Relaxed structures: amorphous Sn66Si20Mg14 oxide

A learned potential made each cell by melting and quenching, and DFT then relaxed it at 0 K.

A cell of the glass, with its volume free (Mg5O65Si7Sn23), relaxed in r2SCAN+rVV10:
100
Lattice="10.913 0 0 0 10.913 0 0 0 10.913" pbc="T T T"
Si 0.065 2.48 0.051
Sn 0.146 8.058 0.155
O 3.83 0.671 0.373
O 1.375 1.575 0.356
O 5.393 5.946 0.441
O 5.588 3.009 0.573
Sn 3.603 6.806 0.818
O 4.527 8.647 0.811
O 10.398 6.241 1.009
O 6.317 10.356 1.137
Si 0.626 5.062 1.177
O 8.613 10.672 1.212
O 9.999 2.124 1.342
O 1.869 8.066 1.305
O 2.175 5.443 1.394
O 7.588 4.074 1.657
Sn 10.485 0.051 1.769
O 7.531 7.965 1.864
Si 6.296 3.087 2.027
O 10.297 8.82 2.023
Sn 2.94 0.885 2.115
Si 7.383 0.169 2.195
O 7.167 1.742 2.4
O 0.184 4.211 2.513
Sn 5.708 8.7 2.489
O 1.393 10.57 2.565
Sn 9.203 3.508 2.734
O 4.492 7.008 2.706
Sn 9.164 7.198 2.78
O 2.712 2.587 3.019
O 4.232 10.534 3.018
Sn 1.116 8.538 3.238
O 5.441 3.459 3.319
O 9.606 0.452 3.488
O 0.18 6.789 3.454
O 8.729 5.349 3.578
O 6.871 10.327 3.563
Mg 1.21 5.195 3.888
O 3.082 5.162 4.487
O 9.232 2.895 4.566
Sn 3.866 3.282 4.55
Sn 4.059 6.94 4.642
O 5.259 8.657 4.565
O 8.529 7.597 4.719
O 2.452 8.124 4.697
Sn 5.099 10.641 4.831
O 10.872 9.054 4.859
O 3.88 1.312 5.184
Sn 10.072 1.218 5.255
O 0.981 0.433 5.517
O 0.09 5.021 5.461
Sn 9.138 5.723 5.537
O 5.55 6.269 5.689
O 2.171 3.069 5.998
O 5.166 3.429 6.215
Sn 9.368 8.789 6.182
Mg 1.376 9.249 6.162
O 8.858 10.822 6.255
O 5.96 0.433 6.479
O 3.203 10.123 6.607
Sn 2.399 1.166 6.667
O 7.995 4.543 6.703
O 10.377 2.448 6.948
Sn 0.857 4.134 7.025
Sn 6.08 5.05 7.07
O 9.532 6.972 7.058
O 7.471 8.874 7.315
O 4.947 8.431 7.608
O 10.785 9.392 7.563
O 2.356 8.003 7.653
O 7.525 2.049 7.804
Sn 5.419 2.096 7.795
O 2.203 5.38 7.791
Sn 7.456 10.892 7.783
Si 3.531 9.13 7.867
O 3.535 1.822 8.215
Sn 9.003 3.282 8.299
O 10.402 4.686 8.328
Si 6.387 8.071 8.275
O 1.319 0.74 8.373
O 6.631 6.493 8.389
O 5.598 3.945 8.715
Si 2.133 6.706 8.702
Sn 10.558 10.818 8.936
Mg 9.641 6.41 8.98
O 5.896 0.509 9.101
O 3.423 9.909 9.271
O 8.646 10.593 9.313
O 0.717 6.934 9.464
O 10.145 1.999 9.632
O 8.219 4.504 9.73
O 6.429 8.829 9.715
Mg 2.62 0.949 9.791
O 3.328 6.839 9.753
O 9.286 7.929 10.187
Sn 6.399 4.572 10.497
Sn 5.032 10.176 10.495
O 0.409 4.045 10.836
O 0.207 10.13 10.766
Mg 8.009 9.165 10.904

A cell of the glass, with its volume free (Mg5O65Si7Sn23), relaxed in r2SCAN+rVV10:
100
Lattice="10.7876 0 0 0 10.7876 0 0 0 10.7876" pbc="T T T"
O 9.499 5.225 0.09
O 4.199 7.839 0.386
Sn 2.849 9.476 0.42
Si 10.483 0.479 0.456
O 5.899 5.136 0.527
Sn 10.608 3.658 0.617
Mg 2.888 6.285 0.573
O 6.79 0.576 0.856
O 1.908 2.765 0.995
O 1.201 0.021 1.118
O 1.744 7.928 1.052
Sn 10.776 6.963 1.24
O 8.565 3.25 1.257
Mg 7.829 5.125 1.32
O 1.179 5.29 1.341
O 4.648 2.904 1.56
O 8.672 8.871 1.624
O 9.604 0.806 1.73
Si 5.198 4.41 1.795
Sn 7.809 1.615 2.122
O 3.791 5.204 2.212
O 9.109 6.164 2.404
O 3.393 9.907 2.428
Sn 2.257 3.902 2.626
O 0.161 3.439 2.731
O 6.491 4.467 2.825
O 6.212 8.345 2.766
Si 7.719 8.959 2.901
Sn 1.877 0.399 3.033
O 0.206 7.5 3.32
O 7.689 10.495 3.434
O 2.526 2.156 3.635
O 6.35 1.826 3.669
Sn 4.501 8.697 3.677
Si 9.557 6.894 3.758
O 10.756 0.968 3.903
Si 10.317 2.572 3.964
O 8.713 2.669 4.032
O 3.097 7.313 3.967
O 8.515 8.124 4.125
O 1.556 9.932 4.52
Sn 6.723 3.56 4.649
O 2.539 4.374 4.712
Mg 1.363 7.994 4.863
O 4.968 10.234 4.919
O 9.808 5.85 4.976
Sn 6.866 0.398 5.133
O 0.429 2.974 5.236
O 5.379 4.915 5.234
Sn 3.618 5.966 5.481
Si 2.022 3.039 5.632
O 5.034 7.545 5.673
Sn 0.059 10.695 5.67
O 8.874 10.731 5.923
O 2.915 1.77 6.109
O 6.672 2.096 6.226
O 7.853 4.375 6.155
O 10.606 8.718 6.179
Si 8.894 5.617 6.292
O 7.851 6.885 6.293
O 2.017 6.905 6.452
O 6.843 9.606 6.501
Sn 8.635 8.74 6.627
Mg 6.071 6.06 6.732
O 2.874 9.499 6.709
Sn 4.93 9.24 6.812
O 1.633 3.704 7.133
O 9.662 2.498 7.316
O 0.803 0.615 7.383
O 3.997 5.271 7.372
Sn 2.846 0.51 7.73
O 9.722 5.619 7.663
Sn 7.822 2.529 7.869
O 4.803 0.117 8
Sn 2.366 8.052 8.097
Sn 0.444 2.42 8.428
O 4.436 8.04 8.371
O 8.498 8.14 8.493
Sn 2.408 4.87 8.554
O 6.377 6.143 8.657
O 7.576 0.832 8.769
O 2.371 1.914 9.066
O 7.651 4.063 9.075
Sn 8.604 6.045 9.264
O 2.198 9.676 9.269
O 2.048 6.624 9.402
O 5.254 2.432 9.547
O 0.727 4.096 9.505
Mg 5.697 4.369 9.508
Sn 5.934 0.533 9.852
O 6.54 9.352 9.933
Sn 5.709 7.517 9.954
O 3.605 4.475 10.102
O 9.95 10.245 10.152
O 10.572 1.875 10.349
O 10.08 7.57 10.303
Sn 8.531 8.919 10.398
Sn 3.568 2.42 10.681
O 4.002 0.354 10.77
O 7.531 7.05 10.774

A cell of the glass, with its volume free (Mg5O65Si7Sn23), relaxed in r2SCAN+rVV10:
100
Lattice="10.7239 0 0 0 10.7239 0 0 0 10.7239" pbc="T T T"
O 0.332 6.336 0.071
Sn 7.188 9.937 0.128
Si 2.815 2.844 0.265
Sn 6.411 2.36 0.413
O 8.248 8.175 0.636
Si 9.68 1.236 0.892
O 8.491 2.403 0.945
O 2.369 4.238 0.876
Sn 4.345 7.481 0.998
O 0.445 9.239 1.048
O 2.462 1.541 1.13
O 8.865 10.542 1.063
O 2.427 6.995 1.401
O 6.186 0.694 1.555
Sn 1.035 5.486 1.727
O 6.27 6.675 1.736
O 5.766 3.553 1.808
Sn 9.608 8.719 2.117
O 10.46 1.46 2.302
O 4.835 8.986 2.263
O 10.137 6.73 2.425
O 10.658 4.121 2.675
O 8.095 4.941 2.884
Sn 1.653 1.279 2.986
Mg 9.002 3.102 3.005
Sn 6.013 5.009 3.035
O 4.243 6.025 2.957
Mg 6.472 8.199 3.09
O 2.16 10.076 3.145
O 7.566 9.861 3.321
Sn 6.597 0.824 3.55
Si 9.022 6.151 3.524
O 3.641 1.43 3.668
O 1.731 5.67 3.694
O 8.153 7.504 3.669
Si 3.114 6.431 4.047
O 10.159 9.13 3.992
Sn 3.994 9.547 4.004
O 2.007 3.134 4.11
O 2.668 7.969 4.133
O 7.314 2.555 4.15
O 4.826 3.619 4.571
Si 3.492 2.692 4.674
Sn 0.438 4.368 4.669
O 5.347 8.1 4.701
O 0.732 0.704 4.812
O 5.351 0.116 4.902
O 6.513 5.521 4.941
O 9.772 5.766 4.889
Sn 1.178 9.426 4.903
Mg 8.419 9.112 4.979
O 9.897 2.865 5.059
O 3.655 5.994 5.529
O 3.024 9.991 5.778
O 8.228 0.215 5.917
Sn 6.465 3.651 5.903
Sn 10.008 1.182 6.15
Sn 5.653 6.893 6.241
O 3.268 2.354 6.29
O 1.245 7.892 6.343
O 1.351 4.842 6.429
O 7.465 8.089 6.427
O 10.572 9.789 6.689
Sn 4.182 0.597 6.765
O 8.08 4.245 6.851
O 5.9 1.978 6.98
Sn 2.565 6.47 7.164
O 5.482 4.973 7.254
O 0.795 1.646 7.474
O 4.25 7.519 7.607
O 5.561 10.125 7.598
Sn 7.22 0.543 7.716
Si 0.351 8.489 7.659
Sn 1.49 3.5 7.882
Si 8.042 8.132 7.94
O 8.815 1.775 7.972
O 9.631 7.657 7.998
O 2.96 4.84 8.448
O 3.186 0.12 8.527
O 10.495 4.178 8.629
O 7.103 7.047 8.64
O 1.216 7.123 8.553
Sn 8.539 3.697 8.654
O 8.012 9.583 8.714
Mg 4.454 9.093 8.876
O 0.761 9.405 9.026
Sn 4.867 4.478 9.078
Mg 10.239 6.035 9.136
Sn 1.341 0.607 9.153
O 2.052 2.514 9.541
O 6.668 3.539 9.494
O 6.73 0.847 9.765
O 8.565 5.309 9.999
O 10.554 1.223 10.276
O 5.14 5.973 10.34
O 3.282 8.504 10.283
O 4.37 2.92 10.364
O 5.806 8.574 10.449
Sn 7.139 6.605 10.592
Sn 1.412 8.014 10.602
